Relaxed structures: Pnma NdScO3(101) on Fd-3m Ge(100)

1 cell of NdScO3(101) on 4 of Ge(100), with [010] along [011]; the film is strained by +0.0% and −0.5% in the plane and +0.1% along its normal. The learned potential PET-MAD placed the film on the substrate, for up to three pairs of terminations. DFT then relaxed up to 6 Å on each side of the interface, with the rest of the substrate held and the rest of the film rigid, and the same atoms of each slab alone.

The interface (64 Ge, 8 H, 20 Nd, 60 O and 20 Sc atoms), relaxed in r2SCAN+rVV10:
172
Lattice="8.0016 0 0 0 8.0016 0 0 0 57.6" pbc="T T F"
H 1.194 2.016 7.015
H 2.812 2.007 7.02
H 5.195 2.016 7.015
H 6.813 2.007 7.02
H 1.194 6.016 7.015
H 2.812 6.008 7.02
H 5.195 6.016 7.015
H 6.813 6.008 7.02
Ge 0.005 2.009 7.96
Ge 4.006 2.009 7.96
Ge 0.005 6.01 7.96
Ge 4.006 6.01 7.96
Ge 0.003 0.008 9.337
Ge 4.004 0.008 9.337
Ge 0.003 4.009 9.337
Ge 4.004 4.009 9.337
Ge 2.004 0.005 10.746
Ge 6.004 0.005 10.746
Ge 2.004 4.005 10.746
Ge 6.004 4.005 10.746
Ge 2.001 2.005 12.167
Ge 6.002 2.005 12.167
Ge 2.001 6.005 12.167
Ge 6.002 6.005 12.167
Ge 0 2 13.584
Ge 4.001 2 13.584
Ge 0 6.001 13.584
Ge 4.001 6.001 13.584
Ge 0 0 14.998
Ge 4.001 0 14.998
Ge 0 4.001 14.998
Ge 4.001 4.001 14.998
Ge 2 0 16.413
Ge 6.001 0 16.413
Ge 2 4.001 16.413
Ge 6.001 4.001 16.413
Ge 2 2 17.827
Ge 6.001 2 17.827
Ge 2 6.001 17.827
Ge 6.001 6.001 17.827
Ge 0 2 19.242
Ge 4.001 2 19.242
Ge 0 6.001 19.242
Ge 4.001 6.001 19.242
Ge 0 0 20.656
Ge 4.001 0 20.656
Ge 0 4.001 20.656
Ge 4.001 4.001 20.656
Ge 2 0 22.071
Ge 6.001 0 22.071
Ge 2 4.001 22.071
Ge 6.001 4.001 22.071
Ge 2 2 23.485
Ge 6.001 2 23.485
Ge 2 6.001 23.485
Ge 6.001 6.001 23.485
Ge 0 5.977 24.835
Ge 0 2.028 24.866
Ge 4.001 2.025 24.996
Ge 4 6.006 24.958
Ge 0 7.982 26.162
Ge 0 4.028 26.285
Ge 4 7.995 26.426
Ge 3.999 4.048 26.486
Ge 1.863 7.883 27.714
Ge 6.137 7.882 27.712
Ge 1.882 4.168 27.86
Ge 6.118 4.168 27.857
Ge 1.332 1.967 28.926
Ge 6.667 1.967 28.922
Ge 1.32 6.112 29.394
Ge 6.679 6.111 29.391
O 2.485 1.789 30.355
O 5.513 1.791 30.35
Nd 3.998 3.743 30.737
Nd 3.998 8 30.841
O 4 5.819 31.714
O 1.873 3.958 32.074
O 6.124 3.959 32.084
O 0.002 1.484 32.365
Sc 6.099 1.95 32.38
Sc 1.905 1.953 32.39
Sc 1.971 5.898 32.398
Sc 6.033 5.903 32.392
O 4.002 2.289 32.6
O 2.454 7.918 32.706
O 5.544 7.921 32.701
O 0.002 6.123 32.995
Nd 7.998 4.001 34.127
Nd 7.996 0.094 34.242
O 1.626 2.337 34.428
O 6.376 2.322 34.421
O 2.497 5.518 34.375
O 5.512 5.543 34.363
Nd 3.996 7.588 34.541
Nd 4.018 3.648 34.578
O 3.995 1.557 35.82
O 1.576 7.814 35.952
O 6.443 7.827 36.001
O 7.984 5.302 36.109
Sc 1.999 1.814 36.392
Sc 6.002 1.813 36.39
Sc 2 5.812 36.392
Sc 6.002 5.812 36.39
O 4.021 6.328 36.673
O 5.562 3.819 36.775
O 2.37 3.788 36.851
O 0.006 2.028 36.979
Nd 0.027 7.887 38.132
Nd 0.013 3.981 38.236
O 2.353 1.265 38.398
O 5.501 1.42 38.386
O 6.502 6.053 38.414
O 1.649 6.2 38.404
Nd 3.988 3.485 38.568
Nd 3.976 7.582 38.668
O 3.996 5.445 39.822
O 6.432 3.65 40.022
O 1.621 3.678 39.956
O 7.984 1.143 40.128
Sc 2 1.653 40.411
Sc 6.002 1.654 40.409
Sc 1.999 5.657 40.41
Sc 6.002 5.656 40.409
O 4.021 2.17 40.692
O 5.562 7.662 40.794
O 2.37 7.631 40.87
O 0.006 5.871 40.998
Nd 0.027 3.729 42.151
Nd 0.013 7.824 42.255
O 6.502 1.894 42.432
O 1.649 2.041 42.423
O 2.353 5.108 42.416
O 5.501 5.263 42.405
Nd 3.988 7.328 42.586
Nd 3.976 3.423 42.687
O 3.996 1.286 43.841
O 1.621 7.521 43.974
O 6.432 7.493 44.041
O 7.984 4.986 44.147
Sc 1.999 1.498 44.429
Sc 6.002 1.498 44.428
Sc 2 5.496 44.43
Sc 6.002 5.497 44.428
O 4.021 6.013 44.711
O 5.562 3.503 44.813
O 0.003 1.744 44.923
O 2.37 3.473 44.888
Nd 0.01 3.604 46.325
Nd 7.988 7.714 46.301
O 2.307 1.014 46.417
O 5.686 1.054 46.418
O 1.512 5.778 46.48
O 6.493 5.752 46.49
Nd 4.004 3.293 46.629
Nd 4.006 7.442 46.727
O 4.002 5.285 47.991
O -0.001 1.133 48.168
O 1.599 3.461 48.213
O 6.408 3.459 48.227
O 3.998 1.771 48.395
Sc 1.971 5.482 48.382
Sc 6.032 5.476 48.385
Sc 2.089 1.412 48.583
Sc 5.91 1.421 48.593
O 2.078 7.389 48.841
O 5.932 7.392 48.816
O 0.007 5.523 49.422
Nd 0.003 3.248 50.159
Nd 0.003 7.774 50.234
O 1.43 1.588 50.512
O 6.575 1.588 50.519

The strained slab of Pnma NdScO3(101) alone (20 Nd, 60 O and 20 Sc atoms), relaxed in r2SCAN+rVV10:
100
Lattice="8.0016 0 0 0 8.0016 0 0 0 33.6" pbc="T T F"
O 2.557 1.81 6.77
O 5.443 1.81 6.763
Nd 3.999 3.605 7.112
Nd 4 0.197 7.242
O 4 5.886 7.788
O 1.9 4.023 8.425
O 6.101 4.023 8.431
Sc 1.901 1.993 8.681
Sc 6.106 1.99 8.671
O 0.003 1.593 8.843
Sc 2.048 5.923 8.868
Sc 5.959 5.928 8.858
O 4.004 2.295 9.08
O 2.427 7.944 9.113
O 5.576 7.947 9.107
O 0.003 6.141 9.296
Nd 7.999 3.986 10.486
Nd 7.996 0.116 10.602
O 5.473 5.596 10.743
O 1.675 2.417 10.822
O 6.332 2.399 10.815
O 2.537 5.574 10.757
Nd 4.016 3.645 10.992
Nd 3.998 7.708 10.955
O 3.996 1.605 12.272
O 1.584 7.868 12.324
O 6.436 7.881 12.37
O 7.985 5.362 12.499
Sc 2.001 1.874 12.781
Sc 6.004 1.873 12.78
Sc 2.002 5.872 12.782
Sc 6.003 5.872 12.78
O 4.022 6.388 13.063
O 2.372 3.848 13.241
O 5.564 3.878 13.165
O 0.007 2.088 13.369
Nd 0.028 7.947 14.522
Nd 0.014 4.041 14.626
O 2.354 1.325 14.788
O 5.503 1.48 14.776
O 6.504 6.112 14.804
O 1.65 6.259 14.794
Nd 3.99 3.545 14.958
Nd 3.978 7.641 15.058
O 3.998 5.504 16.212
O 1.623 3.738 16.346
O 6.433 3.709 16.412
O 7.985 1.203 16.518
Sc 2.002 1.713 16.801
Sc 6.003 1.713 16.799
Sc 2.001 5.717 16.8
Sc 6.004 5.716 16.799
O 4.022 2.229 17.082
O 5.564 7.721 17.184
O 2.372 7.691 17.259
O 0.007 5.931 17.387
Nd 0.028 3.788 18.541
Nd 0.014 7.884 18.645
O 6.504 1.954 18.822
O 1.65 2.101 18.813
O 2.354 5.168 18.806
O 5.503 5.322 18.795
Nd 3.99 7.388 18.976
Nd 3.978 3.483 19.076
O 3.998 1.346 20.231
O 1.623 7.581 20.364
O 6.433 7.552 20.431
O 7.985 5.046 20.537
Sc 2.001 1.558 20.819
Sc 6.004 1.557 20.818
Sc 2.002 5.556 20.82
Sc 6.003 5.556 20.817
O 4.022 6.072 21.101
O 5.564 3.563 21.203
O 0.004 1.804 21.312
O 2.372 3.532 21.278
Nd 0.012 3.663 22.715
Nd 7.99 7.774 22.691
O 2.309 1.073 22.807
O 5.688 1.114 22.808
O 1.513 5.838 22.87
O 6.494 5.812 22.88
Nd 4.006 3.353 23.019
Nd 4.008 7.502 23.117
O 4.003 5.345 24.381
O 0.001 1.193 24.558
O 1.601 3.521 24.603
O 6.41 3.518 24.617
O 4 1.831 24.785
Sc 1.972 5.542 24.772
Sc 6.033 5.536 24.775
Sc 2.091 1.472 24.973
Sc 5.911 1.48 24.983
O 2.08 7.449 25.231
O 5.934 7.452 25.206
O 0.008 5.583 25.812
Nd 0.005 3.308 26.549
Nd 0.005 7.834 26.624
O 1.431 1.647 26.902
O 6.577 1.647 26.909

The interface (64 Ge, 8 H, 20 Nd, 60 O and 20 Sc atoms), relaxed in r2SCAN+rVV10:
172
Lattice="8.0016 0 0 0 8.0016 0 0 0 57.6" pbc="T T F"
H 1.194 2.016 7.035
H 2.812 2.007 7.04
H 5.195 2.016 7.035
H 6.813 2.007 7.04
H 1.194 6.016 7.035
H 2.812 6.008 7.04
H 5.195 6.016 7.035
H 6.813 6.008 7.04
Ge 0.005 2.009 7.979
Ge 4.006 2.009 7.979
Ge 0.005 6.01 7.979
Ge 4.006 6.01 7.979
Ge 0.003 0.008 9.357
Ge 4.004 0.008 9.357
Ge 0.003 4.009 9.357
Ge 4.004 4.009 9.357
Ge 2.004 0.005 10.765
Ge 6.004 0.005 10.765
Ge 2.004 4.005 10.765
Ge 6.004 4.005 10.765
Ge 2.001 2.005 12.187
Ge 6.002 2.005 12.187
Ge 2.001 6.005 12.187
Ge 6.002 6.005 12.187
Ge 0 2 13.603
Ge 4.001 2 13.603
Ge 0 6.001 13.603
Ge 4.001 6.001 13.603
Ge 0 0 15.018
Ge 4.001 0 15.018
Ge 0 4.001 15.018
Ge 4.001 4.001 15.018
Ge 2 0 16.432
Ge 6.001 0 16.432
Ge 2 4.001 16.432
Ge 6.001 4.001 16.432
Ge 2 2 17.847
Ge 6.001 2 17.847
Ge 2 6.001 17.847
Ge 6.001 6.001 17.847
Ge 0 2 19.261
Ge 4.001 2 19.261
Ge 0 6.001 19.261
Ge 4.001 6.001 19.261
Ge 0 0 20.676
Ge 4.001 0 20.676
Ge 0 4.001 20.676
Ge 4.001 4.001 20.676
Ge 2 0 22.09
Ge 6.001 0 22.09
Ge 2 4.001 22.09
Ge 6.001 4.001 22.09
Ge 2 2 23.505
Ge 6.001 2 23.505
Ge 2 6.001 23.505
Ge 6.001 6.001 23.505
Ge 4.008 2 24.86
Ge 4.022 6.001 24.899
Ge 7.998 2 24.993
Ge 7.994 6.001 24.969
Ge 3.976 0.027 26.272
Ge 3.977 3.973 26.271
Ge 7.987 4.015 26.447
Ge 7.987 7.987 26.447
Ge 2.064 4.129 27.788
Ge 5.928 4.13 27.84
Ge 2.064 7.872 27.788
Ge 5.929 7.87 27.841
Ge 5.162 1.999 28.739
Ge 2.533 2 28.961
Ge 2.599 6.001 29.294
Ge 5.294 6 29.347
O 2.106 1.998 30.688
Nd 7.848 1.998 31.803
Nd 4.093 1.992 32.009
O 6.001 0.506 32.09
O 5.998 3.482 32.092
Nd 7.18 5.998 32.14
O 0.946 4.505 32.189
O 0.949 7.486 32.184
Nd 2.909 5.993 32.341
O 5.12 5.993 33.366
O 3.377 0.383 33.563
O 3.377 3.606 33.559
O 0.752 1.995 33.856
Sc 1.308 4.008 34.127
Sc 5.398 4.036 34.052
Sc 1.304 7.981 34.123
Sc 5.4 7.951 34.054
O 1.955 5.997 34.443
O 5.545 1.994 34.621
O 7.336 4.415 34.618
O 7.338 7.561 34.613
Nd 3.478 1.989 35.829
Nd 7.517 1.996 35.946
O 1.697 0.466 36.127
O 1.718 3.527 36.128
O 4.849 4.431 36.095
O 4.861 7.554 36.079
Nd 6.988 5.986 36.312
Nd 3.121 5.999 36.433
O 0.984 5.99 37.534
O 7.191 0.424 37.734
O 7.22 3.615 37.667
O 4.685 1.976 37.84
Sc 1.197 3.993 38.122
Sc 5.195 3.994 38.123
Sc 1.196 7.996 38.12
Sc 5.195 7.995 38.12
O 5.711 6.014 38.404
O 3.201 7.556 38.505
O 3.171 4.364 38.581
O 1.411 1.999 38.709
Nd 7.27 2.02 39.862
Nd 3.364 2.006 39.967
O 5.435 0.494 40.144
O 5.582 3.642 40.135
O 0.648 4.346 40.128
O 0.802 7.495 40.117
Nd 2.868 5.981 40.298
Nd 6.964 5.97 40.398
O 4.827 5.99 41.553
O 3.061 3.615 41.686
O 3.032 0.424 41.753
O 0.526 1.976 41.859
Sc 1.036 3.994 42.142
Sc 5.04 3.993 42.141
Sc 1.036 7.995 42.139
Sc 5.039 7.996 42.139
O 1.552 6.014 42.423
O 7.044 7.556 42.524
O 7.014 4.364 42.6
O 5.254 1.999 42.728
Nd 3.111 2.02 43.881
Nd 7.207 2.006 43.986
O 4.491 4.346 44.147
O 4.646 7.495 44.135
O 1.277 0.494 44.163
O 1.424 3.642 44.154
Nd 6.711 5.981 44.317
Nd 2.806 5.97 44.417
O 0.669 5.99 45.571
O 6.909 0.405 45.846
O 6.913 3.606 45.772
O 4.32 1.978 45.889
Sc 0.93 0.021 46.129
Sc 0.931 3.971 46.147
Sc 4.891 0.02 46.172
Sc 4.889 3.939 46.184
O 5.448 5.976 46.484
O 2.905 7.509 46.504
O 2.908 4.437 46.582
O 1.148 2.001 46.666
Nd 7.101 1.969 48.143
O 5.122 0.491 48.221
Nd 2.94 2 48.203
O 5.165 3.462 48.225
O 0.576 4.365 48.166
O 0.623 7.622 48.166
Nd 6.933 6.007 48.313
Nd 2.685 5.995 48.374
O 0.909 1.994 49.612
O 4.862 5.991 49.68
O 2.966 3.768 49.932
O 2.968 0.234 49.969
Sc 4.944 4.078 50.083
Sc 4.933 7.903 50.087
Sc 0.87 0.013 50.184
Sc 0.853 3.974 50.182
O 6.862 0.18 50.325
O 1.063 5.994 50.273
O 6.858 3.812 50.392

The strained slab of Pnma NdScO3(101) alone (20 Nd, 60 O and 20 Sc atoms), relaxed in r2SCAN+rVV10:
100
Lattice="8.0016 0 0 0 8.0016 0 0 0 33.6" pbc="T T F"
O 2.161 1.994 7.078
Nd 0.097 2 7.945
Nd 4.061 1.988 8.142
O 6.069 0.396 8.243
O 6.066 3.586 8.244
O 1.119 4.529 8.396
O 1.128 7.444 8.39
Nd 2.986 5.984 8.591
Nd 7.327 5.993 8.631
O 5.126 5.99 9.639
O 3.465 0.426 9.826
O 3.465 3.558 9.819
O 0.822 1.99 10.088
Sc 5.484 3.99 10.202
Sc 5.487 7.99 10.204
Sc 1.43 0.012 10.335
Sc 1.431 3.967 10.344
O 2.079 5.992 10.641
O 7.443 4.499 10.728
O 7.446 7.469 10.72
O 5.687 1.991 10.853
Nd 3.599 1.986 12.03
Nd 7.616 1.992 12.183
O 1.786 0.465 12.332
O 1.807 3.518 12.335
O 4.978 4.421 12.305
O 4.994 7.559 12.289
Nd 7.087 5.984 12.507
Nd 3.259 5.998 12.629
O 1.102 5.987 13.74
O 7.309 0.421 13.94
O 7.337 3.612 13.874
O 4.802 1.973 14.046
Sc 1.314 3.99 14.328
Sc 5.312 3.991 14.329
Sc 1.313 7.993 14.327
Sc 5.312 7.992 14.327
O 5.828 6.012 14.61
O 3.319 7.553 14.712
O 3.288 4.361 14.788
O 1.528 1.997 14.915
Nd 7.388 2.018 16.069
Nd 3.482 2.004 16.173
O 5.7 3.64 16.341
O 0.765 4.344 16.335
O 0.92 7.492 16.323
O 5.553 0.491 16.351
Nd 2.986 5.979 16.504
Nd 7.082 5.967 16.605
O 4.945 5.987 17.759
O 3.178 3.612 17.892
O 3.15 0.421 17.959
O 0.644 1.973 18.065
Sc 1.154 3.991 18.348
Sc 5.157 3.99 18.347
Sc 1.154 7.992 18.346
Sc 5.156 7.993 18.346
O 1.67 6.012 18.629
O 7.162 7.553 18.731
O 7.132 4.361 18.806
O 5.371 1.997 18.934
Nd 3.229 2.018 20.088
Nd 7.325 2.004 20.192
O 4.763 7.492 20.342
O 1.394 0.491 20.369
O 1.541 3.64 20.36
O 4.609 4.344 20.353
Nd 6.829 5.979 20.523
Nd 2.923 5.967 20.623
O 0.786 5.987 21.778
O 7.031 3.604 21.979
O 7.027 0.403 22.052
O 4.438 1.976 22.095
Sc 1.048 0.019 22.335
Sc 5.008 0.018 22.378
Sc 5.007 3.936 22.39
Sc 1.049 3.969 22.353
O 5.565 5.974 22.69
O 3.022 7.506 22.71
O 3.025 4.435 22.788
O 1.265 1.998 22.872
Nd 7.219 1.967 24.349
O 5.239 0.489 24.427
Nd 3.057 1.997 24.409
O 5.282 3.46 24.431
O 0.693 4.362 24.373
O 0.741 7.619 24.372
Nd 7.05 6.004 24.52
Nd 2.803 5.992 24.58
O 1.026 1.992 25.818
O 4.98 5.989 25.886
O 3.084 3.765 26.139
O 3.085 0.232 26.175
Sc 5.062 4.076 26.289
Sc 5.051 7.901 26.294
Sc 0.987 0.011 26.39
Sc 0.97 3.972 26.389
O 6.979 0.178 26.531
O 1.18 5.991 26.479
O 6.975 3.81 26.599

The interface (64 Ge, 8 H, 20 Nd, 60 O and 20 Sc atoms), relaxed in r2SCAN+rVV10:
172
Lattice="8.0016 0 0 0 8.0016 0 0 0 57.6" pbc="T T F"
H 1.194 2.016 6.944
H 2.812 2.007 6.949
H 5.195 2.016 6.944
H 6.813 2.007 6.949
H 1.194 6.016 6.944
H 2.812 6.008 6.949
H 5.195 6.016 6.944
H 6.813 6.008 6.949
Ge 0.005 2.009 7.889
Ge 4.006 2.009 7.889
Ge 0.005 6.01 7.889
Ge 4.006 6.01 7.889
Ge 0.003 0.008 9.266
Ge 4.004 0.008 9.266
Ge 0.003 4.009 9.266
Ge 4.004 4.009 9.266
Ge 2.004 0.005 10.675
Ge 6.004 0.005 10.675
Ge 2.004 4.005 10.675
Ge 6.004 4.005 10.675
Ge 2.001 2.005 12.096
Ge 6.002 2.005 12.096
Ge 2.001 6.005 12.096
Ge 6.002 6.005 12.096
Ge 0 2 13.513
Ge 4.001 2 13.513
Ge 0 6.001 13.513
Ge 4.001 6.001 13.513
Ge 0 0 14.927
Ge 4.001 0 14.927
Ge 0 4.001 14.927
Ge 4.001 4.001 14.927
Ge 2 0 16.342
Ge 6.001 0 16.342
Ge 2 4.001 16.342
Ge 6.001 4.001 16.342
Ge 2 2 17.756
Ge 6.001 2 17.756
Ge 2 6.001 17.756
Ge 6.001 6.001 17.756
Ge 0 2 19.171
Ge 4.001 2 19.171
Ge 0 6.001 19.171
Ge 4.001 6.001 19.171
Ge 0 0 20.585
Ge 4.001 0 20.585
Ge 0 4.001 20.585
Ge 4.001 4.001 20.585
Ge 2 0 22
Ge 6.001 0 22
Ge 2 4.001 22
Ge 6.001 4.001 22
Ge 2 2 23.414
Ge 6.001 2 23.414
Ge 2 6.001 23.414
Ge 6.001 6.001 23.414
Ge 0.018 1.999 24.814
Ge 0.014 6 24.77
Ge 3.98 1.999 24.901
Ge 3.976 6.001 24.881
Ge 7.964 4.034 26.177
Ge 7.963 7.967 26.177
Ge 3.974 4.018 26.354
Ge 3.974 7.983 26.355
Ge 6.044 4.025 27.68
Ge 6.044 7.976 27.682
Ge 1.91 0.04 27.759
Ge 1.911 3.957 27.76
Ge 0.901 5.999 28.678
Ge 0.954 1.998 28.997
Ge 6.453 2.001 29.014
Ge 6.432 6 29.194
O 1.616 1.996 30.676
O 4.09 0.302 31.187
O 4.089 3.67 31.182
Sc 2.137 4.047 31.246
Sc 2.134 7.944 31.24
Sc 6.066 0.194 31.319
Sc 6.062 3.81 31.323
O 0.05 4.177 31.641
O 2.252 5.996 31.629
O 0.05 7.817 31.636
O 6.239 2.003 32.141
Nd 0.347 1.993 33.074
Nd 4.077 1.992 33.07
O 2.301 0.462 33.188
O 2.306 3.518 33.191
O 5.765 4.602 33.181
Nd 7.883 5.999 33.184
O 5.776 7.435 33.188
Nd 3.898 6.02 33.427
O 1.735 5.992 34.619
O 0.013 0.521 34.91
O 0.007 3.5 34.855
O 5.42 2.022 34.983
Sc 1.971 4.021 35.213
Sc 6.047 4.046 35.192
Sc 1.98 7.971 35.229
Sc 6.041 7.989 35.204
O 3.994 4.48 35.544
O 6.667 6.021 35.477
O 4.005 7.5 35.502
O 2.306 1.993 35.722
Nd 0.105 2.031 36.939
Nd 4.201 2.017 37.043
O 6.272 0.504 37.221
O 6.419 3.652 37.211
O 1.485 4.357 37.205
O 1.639 7.505 37.193
Nd 3.705 5.992 37.375
Nd 7.801 5.98 37.475
O 5.664 6 38.629
O 3.869 0.434 38.829
O 3.898 3.625 38.763
O 1.363 1.986 38.935
Sc 1.873 0.004 39.216
Sc 5.876 0.005 39.216
Sc 1.873 4.004 39.218
Sc 5.876 4.003 39.217
O 2.389 6.025 39.499
O 7.881 7.566 39.601
O 7.851 4.374 39.677
O 6.09 2.01 39.805
Nd 3.948 2.031 40.958
Nd 0.042 2.017 41.062
O 2.113 0.504 41.239
O 2.26 3.652 41.23
O 5.328 4.357 41.224
O 5.482 7.505 41.212
Nd 7.548 5.992 41.394
Nd 3.643 5.98 41.494
O 1.506 6 42.648
O 7.712 0.434 42.848
O 7.741 3.625 42.782
O 5.206 1.986 42.954
Sc 1.717 0.005 43.235
Sc 5.716 0.004 43.235
Sc 1.718 4.003 43.236
Sc 5.716 4.004 43.237
O 6.232 6.025 43.518
O 3.723 7.566 43.62
O 3.692 4.374 43.696
O 1.932 2.01 43.823
Nd 7.774 1.997 45.026
Nd 3.913 2.012 45.113
O 6.032 0.395 45.297
O 6.052 3.618 45.283
O 1.267 4.438 45.263
O 1.294 7.569 45.263
Nd 3.498 6.003 45.416
Nd 7.484 6.007 45.531
O 5.413 6.005 46.817
O 3.62 0.494 46.913
O 3.624 3.529 46.902
O 1.012 2.005 47.009
Sc 1.638 4.02 47.276
Sc 1.637 7.991 47.28
Sc 5.59 0.012 47.398
Sc 5.592 3.999 47.407
O 2.211 6.006 47.548
O 7.614 4.388 47.806
O 7.611 7.616 47.791
O 5.944 2.006 47.912
Nd 0.046 2.014 49.091
Nd 3.754 1.995 49.092
O 1.94 3.453 49.249
O 1.93 0.554 49.255
O 5.055 4.367 49.405
O 5.045 7.647 49.403
Nd 7.005 6.009 49.519
Nd 2.951 6.002 49.715
O 0.92 6.004 50.563

The strained slab of Pnma NdScO3(101) alone (20 Nd, 60 O and 20 Sc atoms), relaxed in r2SCAN+rVV10:
100
Lattice="8.0016 0 0 0 8.0016 0 0 0 33.6" pbc="T T F"
O 4.096 4.201 7.023
O 4.087 7.781 7.094
O 1.868 1.99 7.152
Sc 2.106 4.015 7.257
Sc 2.084 7.966 7.253
Sc 5.992 0.098 7.415
Sc 5.985 3.894 7.418
O 7.97 4.174 7.586
O 7.967 7.798 7.565
O 1.992 5.99 7.787
O 6.057 1.995 7.916
Nd 0.306 1.99 9.017
O 2.366 0.348 9.245
Nd 3.988 1.971 9.204
O 2.417 3.632 9.246
O 5.743 4.585 9.23
Nd 7.968 5.986 9.221
O 5.772 7.44 9.236
Nd 3.802 6.02 9.27
O 1.779 5.983 10.693
O 0.038 3.51 10.822
O 0.04 0.512 10.892
O 5.459 2.013 10.972
Sc 6.059 4.059 11.235
Sc 6.057 7.959 11.247
Sc 2.011 4.021 11.256
Sc 2.01 7.953 11.271
O 6.708 6.012 11.517
O 4.038 7.535 11.58
O 2.362 1.985 11.701
O 4.031 4.409 11.662
Nd 0.14 2.023 12.972
Nd 4.235 2.009 13.076
O 6.454 3.644 13.244
O 1.519 4.349 13.238
O 1.674 7.497 13.226
O 6.306 0.496 13.253
Nd 3.739 5.984 13.407
Nd 7.836 5.972 13.507
O 5.699 5.992 14.662
O 3.932 3.617 14.796
O 3.904 0.426 14.862
O 1.397 1.978 14.968
Sc 5.911 3.995 15.25
Sc 1.908 7.997 15.248
Sc 5.91 7.998 15.248
Sc 1.907 3.996 15.251
O 2.424 6.017 15.532
O 7.916 7.558 15.633
O 7.885 4.366 15.709
O 6.125 2.002 15.837
Nd 3.983 2.023 16.991
Nd 0.077 2.009 17.095
O 5.517 7.497 17.245
O 2.148 0.496 17.272
O 2.295 3.644 17.263
O 5.362 4.349 17.256
Nd 7.582 5.984 17.426
Nd 3.677 5.972 17.526
O 1.54 5.992 18.681
O 7.775 3.617 18.814
O 7.747 0.426 18.881
O 5.24 1.978 18.987
Sc 1.752 3.995 19.269
Sc 5.75 3.996 19.27
Sc 1.752 7.998 19.267
Sc 5.751 7.997 19.267
O 6.266 6.017 19.551
O 3.727 4.366 19.728
O 3.757 7.558 19.652
O 1.966 2.002 19.856
Nd 3.948 2.004 21.146
Nd 7.809 1.989 21.059
O 6.066 0.387 21.33
O 6.086 3.61 21.316
O 1.301 4.429 21.295
O 1.328 7.561 21.295
Nd 3.532 5.995 21.449
Nd 7.519 5.999 21.564
O 5.448 5.997 22.85
O 3.654 0.486 22.946
O 3.659 3.521 22.934
O 1.046 1.997 23.042
Sc 1.672 4.012 23.308
Sc 1.671 7.983 23.313
Sc 5.625 0.004 23.431
Sc 5.627 3.991 23.439
O 2.245 5.998 23.581
O 7.648 4.38 23.839
O 7.645 7.608 23.824
O 5.979 1.998 23.945
Nd 0.081 2.006 25.123
Nd 3.789 1.987 25.124
O 1.964 0.546 25.288
O 1.974 3.445 25.282
O 5.09 4.359 25.437
O 5.08 7.639 25.436
Nd 7.04 6.001 25.552
Nd 2.986 5.994 25.748
O 0.955 5.996 26.596
